Relaxed structures from a DFT study of Cl at the coincidence interface of Rh(111) with bcc Ta(110)

They can include metastable forms and reference structures, such as a clean host or a free molecule. Learned potentials proposed many of the starting structures, and made any amorphous part.

A periodic cell (ClRh83Ta40), relaxed in r2SCAN with the first 22 atoms held:
124
Lattice="-4.0309 6.9817 0 -6.7181 -6.9817 0 -1.6862 0.5122 24.852" pbc="T T T"
Ta -6.962 -2.056 20.617
Ta -7.423 0.761 20.642
Ta -2.049 0.761 20.642
Ta -5.618 4.926 20.617
Ta -9.33 -3.496 20.652
Ta -9.821 -0.754 20.651
Ta -4.446 -0.754 20.651
Ta -10.343 2.073 20.652
Ta -4.969 2.073 20.652
Ta -7.986 3.486 20.652
Rh -5.959 -2.443 22.842
Rh -4.616 4.539 22.842
Rh -7.479 -4.71 22.873
Rh -8.701 -2.368 22.888
Rh -7.414 -0.171 22.936
Rh -8.74 2.199 22.877
Rh -3.366 2.199 22.877
Rh -6.136 2.272 22.873
Rh -7.358 4.614 22.888
Rh -6.07 6.811 22.936
Rh -10.134 -0.016 22.974
Rh -4.759 -0.016 22.974
Rh -7.07 -6.039 0.293
Rh -8.383 -3.71 0.295
Rh -5.708 -3.685 0.268
Rh -9.745 -1.381 0.297
Rh -4.373 -1.38 0.298
Rh -7.09 -1.35 0.311
Rh -1.716 -1.35 0.311
Rh -5.727 0.943 0.292
Rh -8.428 0.992 0.312
Rh -3.054 0.991 0.313
Rh -7.041 3.272 0.291
Rh -4.363 3.297 0.266
Rh -7.061 -4.46 2.475
Rh -8.412 -2.137 2.485
Rh -5.725 -2.135 2.483
Rh -3.037 -2.137 2.485
Rh -9.758 0.192 2.479
Rh -7.071 0.199 2.484
Rh -4.387 0.192 2.481
Rh -1.7 0.197 2.482
Rh -8.406 2.53 2.48
Rh -5.717 2.519 2.474
Rh -3.037 2.53 2.48
Rh -4.383 4.845 2.481
Rh -5.729 -5.227 4.663
Rh -7.071 -2.905 4.676
Rh -4.383 -2.905 4.673
Rh -8.415 -0.577 4.667
Rh -5.727 -0.576 4.674
Rh -3.038 -0.575 4.671
Rh -7.074 1.752 4.678
Rh -4.382 1.755 4.678
Rh -1.692 1.756 4.665
Rh -5.729 4.075 4.668
Rh -3.038 4.077 4.674
Rh -4.383 6.405 4.666
Rh -3.046 0.985 6.847
Rh -5.728 5.635 6.849
Rh -7.073 -5.996 6.852
Rh -8.423 -3.672 6.874
Rh -5.731 -3.683 6.865
Rh -7.068 -1.35 6.863
Rh -9.753 -1.342 6.857
Rh -4.384 -1.347 6.86
Rh -8.413 0.985 6.856
Rh -5.73 0.988 6.859
Rh -7.078 3.311 6.867
Rh -4.39 3.306 6.864
Rh -5.711 -2.148 9.032
Rh -9.753 0.246 9.014
Rh -7.048 0.201 9.032
Rh -4.399 0.222 9.048
Rh -1.699 0.206 9.012
Rh -4.382 4.849 8.986
Rh -7.104 -4.442 9.058
Rh -8.419 -2.101 9.062
Rh -3.031 -2.086 9.054
Rh -8.426 2.535 9.084
Rh -3.059 2.517 9.075
Rh -5.751 2.553 9.058
Rh -5.708 -0.634 11.218
Rh -7.034 -2.865 11.32
Rh -4.288 -2.901 11.328
Rh -8.402 -0.463 11.281
Rh -3.054 -0.477 11.278
Rh -7.118 1.725 11.316
Rh -1.699 1.669 11.255
Rh -9.587 -3.062 11.441
Rh -9.834 1.836 11.379
Rh -4.481 1.76 11.354
Rh -5.728 4.152 11.367
Cl -4.051 5.887 11.393
Ta -7.777 -4.234 13.539
Ta -11.364 0.038 13.46
Ta -5.448 -2.78 13.56
Ta -8.313 -1.492 13.58
Ta -3.012 -1.462 13.581
Ta -5.961 0.063 13.559
Ta -8.836 1.338 13.592
Ta -3.447 1.356 13.578
Ta -6.477 2.794 13.566
Ta -4.105 4.164 13.635
Ta -6.334 -4.908 15.944
Ta -9.305 -3.507 15.931
Ta -6.885 -2.117 15.934
Ta -9.862 -0.708 15.887
Ta -4.477 -0.704 15.929
Ta -7.417 0.678 15.935
Ta -2.029 0.678 15.923
Ta -7.979 3.484 15.928
Ta -5.557 4.867 15.949
Ta -4.99 2.084 15.95
Ta -7.817 -4.202 18.281
Ta -5.431 -2.794 18.263
Ta -8.382 -1.4 18.268
Ta -3.005 -1.399 18.277
Ta -11.315 -0.007 18.284
Ta -5.943 -0.003 18.291
Ta -8.903 1.396 18.278
Ta -3.523 1.399 18.282
Ta -6.476 2.781 18.287
Ta -4.084 4.185 18.265

A periodic cell (ClRh83Ta40), relaxed in r2SCAN with the first 22 atoms held:
124
Lattice="-4.0309 6.9817 0 -6.7181 -6.9817 0 -1.6862 0.5122 24.852" pbc="T T T"
Ta -6.962 -2.056 20.617
Ta -7.423 0.761 20.642
Ta -2.049 0.761 20.642
Ta -5.618 4.926 20.617
Ta -9.33 -3.496 20.652
Ta -9.821 -0.754 20.651
Ta -4.446 -0.754 20.651
Ta -10.343 2.073 20.652
Ta -4.969 2.073 20.652
Ta -7.986 3.486 20.652
Rh -5.959 -2.443 22.842
Rh -4.616 4.539 22.842
Rh -7.479 -4.71 22.873
Rh -8.701 -2.368 22.888
Rh -7.414 -0.171 22.936
Rh -8.74 2.199 22.877
Rh -3.366 2.199 22.877
Rh -6.136 2.272 22.873
Rh -7.358 4.614 22.888
Rh -6.07 6.811 22.936
Rh -10.134 -0.016 22.974
Rh -4.759 -0.016 22.974
Rh -7.074 -6.059 0.293
Rh -8.386 -3.731 0.292
Rh -5.71 -3.705 0.27
Rh -9.749 -1.403 0.296
Rh -7.092 -1.37 0.31
Rh -4.375 -1.402 0.296
Rh -1.72 -1.371 0.308
Rh -5.729 0.923 0.293
Rh -8.432 0.971 0.313
Rh -3.056 0.97 0.315
Rh -7.044 3.249 0.293
Rh -4.367 3.278 0.267
Rh -7.07 -4.497 2.478
Rh -8.418 -2.173 2.481
Rh -5.732 -2.171 2.481
Rh -3.043 -2.171 2.483
Rh -9.766 0.157 2.479
Rh -7.078 0.162 2.481
Rh -4.39 0.158 2.483
Rh -1.706 0.163 2.482
Rh -8.414 2.496 2.479
Rh -5.721 2.487 2.477
Rh -3.041 2.495 2.476
Rh -4.388 4.811 2.482
Rh -5.732 -5.275 4.663
Rh -7.076 -2.952 4.669
Rh -4.39 -2.954 4.675
Rh -8.421 -0.625 4.669
Rh -5.734 -0.627 4.667
Rh -3.045 -0.625 4.672
Rh -7.078 1.703 4.667
Rh -4.395 1.703 4.673
Rh -1.698 1.706 4.679
Rh -5.739 4.028 4.673
Rh -3.047 4.028 4.673
Rh -4.392 6.357 4.663
Rh -7.079 -6.062 6.855
Rh -8.432 -3.737 6.852
Rh -5.739 -3.747 6.868
Rh -9.761 -1.409 6.853
Rh -7.073 -1.411 6.857
Rh -4.388 -1.407 6.864
Rh -8.418 0.92 6.854
Rh -5.734 0.924 6.856
Rh -3.049 0.917 6.855
Rh -7.088 3.246 6.868
Rh -4.396 3.239 6.859
Rh -5.732 5.57 6.86
Rh -8.427 -2.19 9.039
Rh -5.731 -2.216 9.034
Rh -9.791 0.143 8.996
Rh -7.051 0.123 9.01
Rh -1.695 0.131 9.034
Rh -4.412 0.151 9.05
Rh -5.76 2.488 9.049
Rh -4.361 4.763 9.028
Rh -7.114 -4.497 9.054
Rh -3.046 -2.175 9.058
Rh -8.44 2.456 9.078
Rh -3.074 2.452 9.069
Rh -4.323 -2.972 11.338
Rh -7.113 -2.868 11.262
Rh -5.695 -0.717 11.266
Rh -3.052 -0.552 11.25
Rh -7.124 1.617 11.322
Rh -1.784 1.66 11.3
Rh -5.748 4.041 11.32
Rh -2.998 3.95 11.327
Rh -4.405 6.254 11.259
Rh -4.517 1.686 11.352
Rh -5.938 -5.126 11.479
Cl -8.725 -0.093 11.466
Ta -7.823 -4.075 13.532
Ta -8.319 -1.377 13.492
Ta -5.448 -2.693 13.559
Ta -2.965 -1.401 13.566
Ta -5.9 0.134 13.579
Ta -11.342 0.158 13.568
Ta -3.436 1.435 13.582
Ta -6.434 2.863 13.561
Ta -4.085 4.302 13.555
Ta -8.805 1.476 13.679
Ta -9.303 -3.428 15.922
Ta -6.892 -2.041 15.919
Ta -9.814 -0.645 15.891
Ta -4.449 -0.648 15.93
Ta -2.031 0.752 15.939
Ta -4.966 2.148 15.947
Ta -7.955 3.549 15.931
Ta -5.527 4.944 15.927
Ta -6.33 -4.825 15.952
Ta -7.387 0.756 15.956
Ta -7.81 -4.164 18.281
Ta -5.424 -2.761 18.259
Ta -8.371 -1.363 18.27
Ta -2.992 -1.369 18.275
Ta -11.305 0.027 18.283
Ta -5.934 0.028 18.292
Ta -8.892 1.436 18.287
Ta -3.514 1.431 18.282
Ta -6.462 2.818 18.288
Ta -4.074 4.224 18.258

A periodic cell (ClRh83Ta40), relaxed in r2SCAN with the first 22 atoms held:
124
Lattice="-4.0309 6.9817 0 -6.7181 -6.9817 0 -1.6862 0.5122 24.852" pbc="T T T"
Ta -6.962 -2.056 20.617
Ta -7.423 0.761 20.642
Ta -2.049 0.761 20.642
Ta -5.618 4.926 20.617
Ta -9.33 -3.496 20.652
Ta -9.821 -0.754 20.651
Ta -4.446 -0.754 20.651
Ta -10.343 2.073 20.652
Ta -4.969 2.073 20.652
Ta -7.986 3.486 20.652
Rh -5.959 -2.443 22.842
Rh -4.616 4.539 22.842
Rh -7.479 -4.71 22.873
Rh -8.701 -2.368 22.888
Rh -7.414 -0.171 22.936
Rh -8.74 2.199 22.877
Rh -3.366 2.199 22.877
Rh -6.136 2.272 22.873
Rh -7.358 4.614 22.888
Rh -6.07 6.811 22.936
Rh -10.134 -0.016 22.974
Rh -4.759 -0.016 22.974
Rh -7.033 -6.047 0.293
Rh -8.346 -3.717 0.294
Rh -5.671 -3.692 0.265
Rh -9.713 -1.389 0.297
Rh -7.057 -1.356 0.311
Rh -4.337 -1.389 0.294
Rh -1.681 -1.356 0.314
Rh -5.689 0.934 0.293
Rh -8.391 0.984 0.312
Rh -3.015 0.985 0.314
Rh -7.003 3.264 0.292
Rh -4.328 3.291 0.265
Rh -6.998 -4.471 2.479
Rh -2.98 -2.152 2.482
Rh -8.35 -2.149 2.483
Rh -5.669 -2.148 2.477
Rh -9.698 0.18 2.482
Rh -7.013 0.184 2.485
Rh -4.326 0.178 2.481
Rh -1.638 0.184 2.483
Rh -8.349 2.519 2.478
Rh -5.657 2.509 2.473
Rh -2.972 2.519 2.478
Rh -4.322 4.835 2.481
Rh -5.639 -5.244 4.67
Rh -6.991 -2.922 4.682
Rh -4.297 -2.919 4.676
Rh -8.332 -0.593 4.674
Rh -5.644 -0.594 4.673
Rh -2.953 -0.593 4.668
Rh -6.986 1.736 4.664
Rh -4.3 1.735 4.662
Rh -1.61 1.735 4.664
Rh -5.643 4.06 4.667
Rh -2.958 4.061 4.67
Rh -4.299 6.389 4.673
Rh -4.282 -1.373 6.849
Rh -4.277 3.279 6.85
Rh -6.958 -6.018 6.856
Rh -8.313 -3.688 6.858
Rh -5.622 -3.698 6.86
Rh -9.652 -1.366 6.868
Rh -6.967 -1.37 6.867
Rh -8.301 0.961 6.867
Rh -5.616 0.957 6.851
Rh -2.925 0.959 6.851
Rh -6.972 3.285 6.865
Rh -5.617 5.604 6.864
Rh -6.974 -4.446 9.041
Rh -2.937 -2.117 9.047
Rh -6.894 0.168 9.048
Rh -4.248 0.173 9.027
Rh -1.538 0.165 9.023
Rh -5.629 2.522 8.989
Rh -2.897 2.507 9.028
Rh -5.607 -2.16 9.056
Rh -8.299 -2.116 9.067
Rh -9.619 0.204 9.052
Rh -8.305 2.518 9.066
Rh -4.251 4.808 9.055
Rh -2.849 -0.481 11.226
Rh -8.265 -5.285 11.256
Rh -4.223 -2.921 11.344
Rh -10.867 -0.623 11.26
Rh -5.483 -0.639 11.313
Rh -8.241 -0.529 11.283
Rh -9.686 1.811 11.29
Rh -9.583 -2.991 11.388
Rh -6.981 -2.881 11.354
Rh -7.032 1.682 11.354
Cl -4.68 2.16 11.437
Rh -5.668 4.215 11.416
Ta -3.618 1.34 13.459
Ta -4.807 7.004 13.549
Ta -7.963 -4.212 13.565
Ta -5.556 -2.829 13.563
Ta -8.493 -1.49 13.575
Ta -3.176 -1.411 13.552
Ta -6.166 0.009 13.59
Ta -8.975 1.309 13.588
Ta -6.661 2.841 13.614
Ta -4.213 4.222 13.624
Ta -6.436 -4.909 15.942
Ta -9.402 -3.496 15.941
Ta -6.977 -2.119 15.934
Ta -9.953 -0.71 15.93
Ta -4.579 -0.699 15.935
Ta -7.516 0.692 15.949
Ta -2.158 0.694 15.919
Ta -5.075 2.081 15.904
Ta -8.078 3.489 15.937
Ta -5.653 4.88 15.933
Ta -7.865 -4.201 18.28
Ta -5.472 -2.8 18.267
Ta -8.421 -1.399 18.282
Ta -3.05 -1.394 18.277
Ta -11.368 -0.007 18.285
Ta -5.986 -0.004 18.288
Ta -8.949 1.391 18.288
Ta -3.575 1.402 18.274
Ta -6.516 2.782 18.278
Ta -4.13 4.19 18.262

A periodic cell (ClRh83Ta40), relaxed in r2SCAN with the first 22 atoms held:
124
Lattice="-4.0309 6.9817 0 -6.7181 -6.9817 0 -1.6862 0.5122 24.852" pbc="T T T"
Ta -6.962 -2.056 20.617
Ta -7.423 0.761 20.642
Ta -2.049 0.761 20.642
Ta -5.618 4.926 20.617
Ta -9.33 -3.496 20.652
Ta -9.821 -0.754 20.651
Ta -4.446 -0.754 20.651
Ta -10.343 2.073 20.652
Ta -4.969 2.073 20.652
Ta -7.986 3.486 20.652
Rh -5.959 -2.443 22.842
Rh -4.616 4.539 22.842
Rh -7.479 -4.71 22.873
Rh -8.701 -2.368 22.888
Rh -7.414 -0.171 22.936
Rh -8.74 2.199 22.877
Rh -3.366 2.199 22.877
Rh -6.136 2.272 22.873
Rh -7.358 4.614 22.888
Rh -6.07 6.811 22.936
Rh -10.134 -0.016 22.974
Rh -4.759 -0.016 22.974
Rh -7.089 -6.043 0.293
Rh -8.402 -3.715 0.293
Rh -5.726 -3.689 0.269
Rh -9.763 -1.384 0.297
Rh -7.108 -1.354 0.308
Rh -4.388 -1.384 0.297
Rh -1.732 -1.355 0.309
Rh -5.747 0.938 0.289
Rh -8.448 0.987 0.311
Rh -3.073 0.988 0.31
Rh -7.059 3.265 0.291
Rh -4.382 3.292 0.268
Rh -7.091 -4.468 2.476
Rh -8.442 -2.145 2.48
Rh -5.756 -2.142 2.482
Rh -3.069 -2.145 2.478
Rh -9.791 0.184 2.48
Rh -7.103 0.189 2.482
Rh -4.415 0.183 2.478
Rh -1.733 0.189 2.481
Rh -8.438 2.523 2.477
Rh -5.75 2.514 2.475
Rh -3.065 2.523 2.477
Rh -4.414 4.839 2.481
Rh -5.766 -5.238 4.665
Rh -7.114 -2.916 4.67
Rh -4.426 -2.918 4.673
Rh -8.457 -0.584 4.665
Rh -5.774 -0.587 4.672
Rh -3.079 -0.581 4.676
Rh -7.111 1.741 4.667
Rh -4.427 1.742 4.657
Rh -1.734 1.745 4.665
Rh -5.77 4.064 4.668
Rh -3.081 4.067 4.672
Rh -4.422 6.398 4.667
Rh -4.435 -1.355 6.849
Rh -3.099 0.968 6.85
Rh -5.782 5.617 6.837
Rh -7.127 -6.01 6.862
Rh -8.475 -3.685 6.858
Rh -5.784 -3.695 6.866
Rh -9.809 -1.356 6.856
Rh -7.118 -1.359 6.855
Rh -8.47 0.97 6.861
Rh -5.786 0.972 6.862
Rh -7.134 3.292 6.862
Rh -4.444 3.286 6.856
Rh -5.767 -2.153 9.024
Rh -8.47 -2.106 9.014
Rh -3.1 -2.115 9.033
Rh -7.131 0.189 9.046
Rh -4.469 0.22 9.044
Rh -1.758 0.179 9.023
Rh -3.12 2.509 9.02
Rh -4.445 4.827 9.012
Rh -7.161 -4.439 9.054
Rh -9.849 0.198 9.055
Rh -8.499 2.515 9.078
Rh -5.804 2.55 9.057
Rh -5.792 -0.625 11.219
Rh -3.144 -0.53 11.239
Rh -4.464 6.328 11.18
Rh -4.397 -2.923 11.295
Rh -7.087 -2.819 11.329
Rh -8.516 -0.444 11.302
Rh -7.185 1.718 11.333
Rh -5.828 4.101 11.28
Rh -1.81 1.623 11.35
Rh -9.92 1.763 11.405
Rh -4.58 1.756 11.425
Cl -9.353 -3.226 11.605
Ta -2.902 -1.442 13.544
Ta -4.057 4.232 13.494
Ta -7.68 -4.217 13.615
Ta -5.389 -2.736 13.571
Ta -8.262 -1.418 13.595
Ta -11.232 0.043 13.557
Ta -5.899 0.083 13.57
Ta -3.396 1.347 13.612
Ta -8.772 1.396 13.601
Ta -6.378 2.821 13.555
Ta -9.276 -3.481 15.905
Ta -6.845 -2.089 15.938
Ta -9.792 -0.692 15.929
Ta -4.417 -0.687 15.914
Ta -7.367 0.712 15.942
Ta -1.983 0.701 15.939
Ta -7.921 3.51 15.931
Ta -5.498 4.886 15.921
Ta -6.276 -4.884 15.96
Ta -4.941 2.104 15.956
Ta -7.794 -4.187 18.282
Ta -5.406 -2.777 18.268
Ta -8.355 -1.39 18.275
Ta -2.977 -1.388 18.269
Ta -11.293 0 18.29
Ta -5.919 0.006 18.293
Ta -8.876 1.414 18.288
Ta -3.5 1.41 18.281
Ta -6.447 2.797 18.283
Ta -4.061 4.195 18.258

A periodic cell (ClRh83Ta40), relaxed in r2SCAN with the first 22 atoms held:
124
Lattice="-4.0309 6.9817 0 -6.7181 -6.9817 0 -1.6862 0.5122 24.852" pbc="T T T"
Ta -6.962 -2.056 20.617
Ta -7.423 0.761 20.642
Ta -2.049 0.761 20.642
Ta -5.618 4.926 20.617
Ta -9.33 -3.496 20.652
Ta -9.821 -0.754 20.651
Ta -4.446 -0.754 20.651
Ta -10.343 2.073 20.652
Ta -4.969 2.073 20.652
Ta -7.986 3.486 20.652
Rh -5.959 -2.443 22.842
Rh -4.616 4.539 22.842
Rh -7.479 -4.71 22.873
Rh -8.701 -2.368 22.888
Rh -7.414 -0.171 22.936
Rh -8.74 2.199 22.877
Rh -3.366 2.199 22.877
Rh -6.136 2.272 22.873
Rh -7.358 4.614 22.888
Rh -6.07 6.811 22.936
Rh -10.134 -0.016 22.974
Rh -4.759 -0.016 22.974
Rh -7.057 -6.035 0.292
Rh -8.372 -3.707 0.292
Rh -5.696 -3.681 0.268
Rh -9.735 -1.377 0.297
Rh -4.361 -1.377 0.293
Rh -7.08 -1.346 0.31
Rh -1.703 -1.346 0.307
Rh -5.715 0.945 0.29
Rh -8.416 0.995 0.31
Rh -3.042 0.995 0.31
Rh -7.028 3.275 0.293
Rh -4.353 3.3 0.268
Rh -7.04 -4.454 2.474
Rh -8.393 -2.131 2.481
Rh -5.704 -2.128 2.48
Rh -3.019 -2.136 2.476
Rh -9.74 0.197 2.481
Rh -7.054 0.203 2.482
Rh -4.366 0.198 2.48
Rh -1.681 0.202 2.478
Rh -8.388 2.538 2.477
Rh -5.699 2.527 2.477
Rh -3.015 2.536 2.476
Rh -4.367 4.851 2.48
Rh -5.698 -5.221 4.662
Rh -7.046 -2.895 4.668
Rh -4.359 -2.897 4.679
Rh -8.388 -0.566 4.67
Rh -5.7 -0.566 4.67
Rh -3.011 -0.568 4.66
Rh -7.042 1.76 4.669
Rh -4.355 1.759 4.66
Rh -1.664 1.761 4.661
Rh -5.699 4.086 4.684
Rh -3.014 4.086 4.666
Rh -4.354 6.416 4.666
Rh -8.382 -3.661 6.846
Rh -5.692 -3.665 6.849
Rh -2.998 0.988 6.847
Rh -5.692 5.641 6.847
Rh -7.031 -5.986 6.857
Rh -9.721 -1.333 6.861
Rh -7.031 -1.336 6.855
Rh -4.343 -1.329 6.857
Rh -8.38 0.994 6.864
Rh -5.691 0.996 6.863
Rh -7.049 3.317 6.866
Rh -4.359 3.31 6.852
Rh -7.049 -4.404 9.03
Rh -8.366 -2.096 9.037
Rh -5.674 -2.124 9.035
Rh -3 -2.084 9.043
Rh -7.007 0.209 9.033
Rh -1.621 0.195 9.01
Rh -3.018 2.558 8.981
Rh -4.345 4.844 9.032
Rh -9.733 0.247 9.066
Rh -4.336 0.249 9.05
Rh -8.402 2.549 9.071
Rh -5.722 2.568 9.063
Rh -10.956 -0.674 11.236
Rh -5.64 -0.604 11.213
Rh -9.642 -2.922 11.31
Rh -4.299 -2.877 11.315
Rh -7.012 -2.797 11.31
Rh -8.36 -0.479 11.276
Rh -2.944 -0.454 11.269
Rh -7.154 1.735 11.296
Rh -5.734 4.163 11.342
Rh -9.879 1.807 11.358
Rh -4.609 1.82 11.492
Cl -2.194 1.801 11.533
Ta -7.829 -4.268 13.541
Ta -8.41 -1.541 13.548
Ta -5.504 -2.83 13.551
Ta -3.048 -1.504 13.566
Ta -11.368 -0.06 13.578
Ta -6.059 0.013 13.557
Ta -8.9 1.304 13.581
Ta -6.532 2.764 13.562
Ta -4.158 4.144 13.567
Ta -3.565 1.279 13.71
Ta -6.371 -4.924 15.942
Ta -9.34 -3.542 15.905
Ta -6.928 -2.143 15.925
Ta -9.878 -0.751 15.921
Ta -4.52 -0.733 15.926
Ta -7.467 0.657 15.937
Ta -8.02 3.458 15.921
Ta -5.586 4.84 15.935
Ta -2.067 0.648 15.956
Ta -5.048 2.056 15.976
Ta -7.834 -4.212 18.278
Ta -5.446 -2.806 18.259
Ta -8.397 -1.419 18.27
Ta -3.023 -1.413 18.278
Ta -11.333 -0.021 18.29
Ta -5.963 -0.02 18.294
Ta -8.921 1.386 18.277
Ta -3.543 1.384 18.292
Ta -6.492 2.772 18.287
Ta -4.098 4.172 18.261

A periodic cell (ClRh83Ta40), relaxed in r2SCAN with the first 22 atoms held:
124
Lattice="-4.0309 6.9817 0 -6.7181 -6.9817 0 -1.6862 0.5122 24.852" pbc="T T T"
Ta -6.962 -2.056 20.617
Ta -7.423 0.761 20.642
Ta -2.049 0.761 20.642
Ta -5.618 4.926 20.617
Ta -9.33 -3.496 20.652
Ta -9.821 -0.754 20.651
Ta -4.446 -0.754 20.651
Ta -10.343 2.073 20.652
Ta -4.969 2.073 20.652
Ta -7.986 3.486 20.652
Rh -5.959 -2.443 22.842
Rh -4.616 4.539 22.842
Rh -7.479 -4.71 22.873
Rh -8.701 -2.368 22.888
Rh -7.414 -0.171 22.936
Rh -8.74 2.199 22.877
Rh -3.366 2.199 22.877
Rh -6.136 2.272 22.873
Rh -7.358 4.614 22.888
Rh -6.07 6.811 22.936
Rh -10.134 -0.016 22.974
Rh -4.759 -0.016 22.974
Rh -7.078 -6.061 0.288
Rh -8.392 -3.735 0.291
Rh -5.715 -3.708 0.265
Rh -9.755 -1.405 0.293
Rh -7.097 -1.373 0.31
Rh -4.378 -1.405 0.294
Rh -1.722 -1.373 0.309
Rh -5.736 0.92 0.291
Rh -8.436 0.968 0.313
Rh -3.064 0.968 0.311
Rh -7.048 3.247 0.291
Rh -4.372 3.273 0.263
Rh -7.076 -4.502 2.471
Rh -8.426 -2.178 2.479
Rh -5.739 -2.176 2.478
Rh -3.049 -2.176 2.481
Rh -9.776 0.148 2.476
Rh -7.087 0.157 2.482
Rh -4.396 0.151 2.479
Rh -1.712 0.155 2.481
Rh -8.421 2.49 2.475
Rh -5.73 2.48 2.475
Rh -3.048 2.49 2.476
Rh -4.399 4.807 2.475
Rh -5.743 -5.284 4.654
Rh -7.09 -2.961 4.665
Rh -4.4 -2.965 4.667
Rh -8.428 -0.631 4.669
Rh -5.745 -0.631 4.663
Rh -3.06 -0.635 4.675
Rh -7.086 1.697 4.666
Rh -4.401 1.698 4.665
Rh -1.715 1.697 4.663
Rh -5.745 4.018 4.667
Rh -3.059 4.02 4.662
Rh -4.398 6.351 4.678
Rh -7.101 -6.074 6.842
Rh -5.755 -3.755 6.844
Rh -9.782 -1.419 6.845
Rh -7.094 -1.417 6.848
Rh -4.396 -1.413 6.849
Rh -8.449 -3.74 6.858
Rh -8.44 0.915 6.853
Rh -5.753 0.914 6.858
Rh -3.064 0.913 6.856
Rh -7.1 3.236 6.867
Rh -4.411 3.227 6.861
Rh -5.746 5.557 6.856
Rh -7.131 -4.531 8.992
Rh -8.451 -2.178 9.046
Rh -5.735 -2.209 8.96
Rh -9.81 0.13 9.025
Rh -7.098 0.101 9.039
Rh -4.426 0.138 9.033
Rh -1.712 0.106 9.039
Rh -5.774 2.471 9.049
Rh -4.379 4.752 9.022
Rh -3.063 -2.196 9.062
Rh -8.464 2.451 9.073
Rh -3.07 2.453 9.086
Rh -5.767 -0.746 11.235
Rh -3.086 -0.617 11.23
Rh -8.499 -0.516 11.258
Rh -7.097 1.601 11.316
Rh -4.51 1.638 11.346
Rh -1.811 1.571 11.321
Rh -9.928 1.672 11.298
Rh -5.689 4.029 11.305
Rh -4.398 6.253 11.251
Rh -2.931 3.94 11.357
Rh -4.183 -3.052 11.463
Cl -6.649 -3.043 11.549
Ta -7.791 -4.055 13.547
Ta -2.894 -1.358 13.581
Ta -8.366 -1.3 13.587
Ta -11.283 0.186 13.555
Ta -5.912 0.151 13.561
Ta -8.788 1.487 13.565
Ta -3.405 1.463 13.576
Ta -6.417 2.885 13.557
Ta -4.063 4.312 13.561
Ta -5.345 -2.63 13.686
Ta -6.303 -4.799 15.92
Ta -9.282 -3.417 15.926
Ta -6.869 -2.015 15.948
Ta -9.818 -0.609 15.926
Ta -4.428 -0.624 15.928
Ta -7.384 0.772 15.934
Ta -2.003 0.774 15.937
Ta -4.947 2.164 15.94
Ta -5.501 4.956 15.938
Ta -7.918 3.566 15.967
Ta -7.799 -4.156 18.278
Ta -5.413 -2.75 18.273
Ta -8.36 -1.354 18.276
Ta -2.982 -1.354 18.28
Ta -11.298 0.041 18.288
Ta -5.926 0.038 18.29
Ta -8.886 1.445 18.279
Ta -3.506 1.438 18.28
Ta -6.454 2.822 18.287
Ta -4.064 4.227 18.262
